Relaxed structures from a DFT study of the gas-phase reaction MoH2Cp2 + SiH3NHSiH3 → MoH(N(SiH3)2)Cp2 + H2; second reactant: a molecular model of an imide bridge, surface modeled: silicon nitride

They can include metastable forms and fragments. Learned potentials proposed many of the starting structures.

A free molecule (10 C, 17 H, 1 Mo, 1 N and 2 Si atoms, singlet), relaxed in ωB97X-D3(BJ):
31
pbc="F F F"
Mo -0.3 0.401 0.165
C 1.29 1.568 1.385
H 2.071 2.166 0.92
C 1.41 0.214 1.772
H 2.279 -0.412 1.589
C 0.182 -0.232 2.321
H -0.015 -1.218 2.735
C -0.708 0.897 2.303
H -1.708 0.915 2.728
C -0.032 2.009 1.711
H -0.418 3.018 1.587
C -2.088 1.458 -0.692
H -2.261 2.525 -0.566
C -1.441 0.838 -1.808
H -0.986 1.349 -2.653
C -1.493 -0.563 -1.622
H -1.022 -1.296 -2.273
C -2.142 -0.855 -0.397
H -2.358 -1.846 -0.006
C -2.532 0.407 0.17
H -3.124 0.534 1.072
H 0.57 1.421 -0.813
Si 2.185 -0.26 -1.808
H 3.047 0.793 -1.188
H 3.11 -1.297 -2.362
H 1.516 0.384 -2.98
N 1.093 -0.953 -0.716
Si 0.993 -2.578 -0.259
H 1.19 -2.788 1.209
H 2.025 -3.403 -0.953
H -0.333 -3.195 -0.572

The reactants' complex (10 C, 19 H, 1 Mo, 1 N and 2 Si atoms, singlet), relaxed in ωB97X-D3(BJ):
33
pbc="F F F"
Mo 0.025 0.255 -1.257
C 0.451 -1.314 -2.829
H 0.733 -1.086 -3.855
C -0.87 -1.568 -2.36
H -1.778 -1.521 -2.958
C -0.807 -1.887 -0.977
H -1.657 -2.12 -0.338
C 0.554 -1.839 -0.559
H 0.929 -2.099 0.429
C 1.333 -1.489 -1.711
H 2.418 -1.41 -1.741
C 1.114 2.036 -2.125
H 1.368 2.139 -3.178
C 1.912 1.428 -1.101
H 2.892 0.976 -1.245
C 1.233 1.56 0.155
H 1.602 1.258 1.133
C 0.019 2.261 -0.101
H -0.731 2.521 0.644
C -0.053 2.553 -1.49
H -0.867 3.078 -1.984
H -1.315 0.707 -2.141
H -1.283 0.294 -0.209
Si -2.221 -0.124 2.706
H -3.087 -1.033 1.904
H -2.468 -0.375 4.15
H -2.631 1.271 2.383
N -0.551 -0.393 2.402
H -0.295 -0.243 1.425
Si 0.714 -0.852 3.461
H 1.799 0.171 3.51
H 0.156 -1.03 4.825
H 1.363 -2.125 3.031
